Relaxed structures: Fm-3m NdSe(100) on Fm-3m AcH2(111)

5 cells of NdSe(100) on 6 of AcH2(111), with [011] along [10-1]; the film is strained by +3.0% and −0.9% in the plane and +0.0% along its normal. The learned potential PET-MAD placed the film on the substrate, for up to three pairs of terminations. DFT then relaxed up to 6 Å on each side of the interface, with the rest of the substrate held and the rest of the film rigid, and the same atoms of each slab alone.

The interface (24 Ac, 48 H, 20 Nd and 20 Se atoms), relaxed in r2SCAN+rVV10:
112
Lattice="4.1728 0 0 0 21.6827 0 0 0 38.4" pbc="T T F"
H 4.166 2.416 7.511
H 2.08 6.03 7.511
H 4.166 9.643 7.511
H 2.08 13.257 7.511
H 4.166 16.871 7.511
H 2.08 20.485 7.511
Ac 4.166 0.003 8.267
Ac 2.079 3.617 8.267
Ac 4.166 7.231 8.267
Ac 2.079 10.845 8.267
Ac 4.166 14.458 8.267
Ac 2.079 18.072 8.267
H 2.071 1.207 9.081
H 4.158 4.821 9.081
H 2.071 8.434 9.081
H 4.158 12.048 9.081
H 2.071 15.662 9.081
H 4.158 19.276 9.081
H 0.005 0.005 10.752
H 2.091 3.619 10.752
H 0.005 7.233 10.752
H 2.091 10.847 10.752
H 0.005 14.46 10.752
H 2.091 18.074 10.752
Ac 2.088 1.206 11.635
Ac 0.002 4.82 11.635
Ac 2.088 8.433 11.635
Ac 0.002 12.047 11.635
Ac 2.088 15.661 11.635
Ac 0.002 19.275 11.635
H 0 2.409 12.434
H 2.086 6.023 12.434
H 0 9.637 12.434
H 2.086 13.251 12.434
H 0 16.864 12.434
H 2.086 20.478 12.434
H 2.086 1.205 14.138
H 0 4.818 14.138
H 2.086 8.432 14.138
H 0 12.046 14.138
H 2.086 15.66 14.138
H 0 19.273 14.138
Ac 2.086 13.248 14.942
Ac 0.022 16.876 14.947
Ac 4.171 9.637 15.029
Ac 2.068 20.478 15.027
Ac 0.01 2.396 15.06
Ac 2.067 6.022 15.068
H 0.009 14.45 15.758
H 2.102 18.067 15.816
H 2.091 3.606 15.941
H 4.149 7.238 15.944
H 2.084 10.858 15.874
H 4.161 21.677 15.915
H 2.037 13.324 17.438
H 0.133 16.914 17.441
H 0.01 9.695 17.586
H 1.974 20.403 17.596
H 0.068 2.29 17.669
H 1.983 6.024 17.668
Ac 4.082 14.547 18.213
Ac 2.248 17.968 18.286
Ac 2.174 11.038 18.392
Ac 4.03 21.521 18.427
Ac 2.207 3.55 18.476
Ac 3.999 7.321 18.484
H 1.991 15.642 18.706
H 0.109 12.23 18.85
H 1.824 1.093 19.405
H 0.256 4.936 19.41
H 1.677 8.791 19.448
H 0.261 18.929 19.406
Se 3.1 16.147 21.448
Se 3.082 20.588 21.539
Se 3.075 3.145 21.621
Se 3.066 11.672 21.599
Nd 1.056 1.043 21.735
Nd 0.991 5.234 21.717
Se 3.155 7.356 21.653
Nd 1.061 9.45 21.707
Nd 0.883 18.425 21.718
Nd 1.045 13.872 21.763
Nd 3.104 16.14 24.512
Nd 3.103 20.457 24.537
Se 1.006 0.947 24.641
Nd 3.09 3.111 24.594
Se 1.018 5.276 24.635
Nd 3.11 7.43 24.608
Se 1.011 9.611 24.628
Nd 3.085 11.783 24.571
Se 1.011 13.963 24.62
Se 1.017 18.294 24.629
Se 3.102 3.122 27.541
Se 3.102 7.458 27.541
Se 3.102 11.795 27.541
Se 3.102 16.131 27.541
Se 3.102 20.468 27.541
Nd 1.015 0.954 27.573
Nd 1.015 5.29 27.573
Nd 1.015 9.627 27.573
Nd 1.015 13.963 27.573
Nd 1.015 18.3 27.573
Nd 3.102 3.123 30.445
Nd 3.102 7.46 30.445
Nd 3.102 11.796 30.445
Nd 3.102 16.133 30.445
Nd 3.102 20.47 30.445
Se 1.017 0.954 30.748
Se 1.017 5.291 30.748
Se 1.017 9.627 30.748
Se 1.017 13.964 30.748
Se 1.017 18.301 30.748

The strained slab of Fm-3m NdSe(100) alone (20 Nd and 20 Se atoms), relaxed in r2SCAN+rVV10:
40
Lattice="4.1728 0 0 0 21.6827 0 0 0 23.04" pbc="T T F"
Se 3.078 3.158 6.94
Se 3.078 7.495 6.941
Se 3.078 11.831 6.941
Se 3.078 16.168 6.94
Se 3.078 20.504 6.94
Nd 0.992 0.99 7.305
Nd 0.992 5.326 7.305
Nd 0.992 9.663 7.305
Nd 0.992 14 7.305
Nd 0.992 18.336 7.305
Nd 3.078 3.154 10.004
Nd 3.078 7.49 10.005
Nd 3.078 11.827 10.005
Nd 3.078 16.163 10.004
Nd 3.078 20.5 10.004
Se 0.991 0.985 10.132
Se 0.991 5.322 10.132
Se 0.991 9.658 10.132
Se 0.991 13.995 10.132
Se 0.991 18.331 10.132
Nd 0.992 0.981 13.05
Se 3.079 3.149 13.018
Nd 0.992 5.317 13.05
Se 3.079 7.485 13.018
Nd 0.992 9.653 13.05
Se 3.079 11.822 13.018
Nd 0.992 13.99 13.05
Se 3.079 16.158 13.018
Nd 0.992 18.327 13.05
Se 3.079 20.495 13.018
Nd 3.078 3.15 15.922
Nd 3.078 7.487 15.922
Nd 3.078 11.823 15.922
Nd 3.078 16.16 15.922
Nd 3.078 20.497 15.922
Se 0.994 0.981 16.225
Se 0.994 5.318 16.225
Se 0.994 9.655 16.225
Se 0.994 13.991 16.225
Se 0.994 18.328 16.225
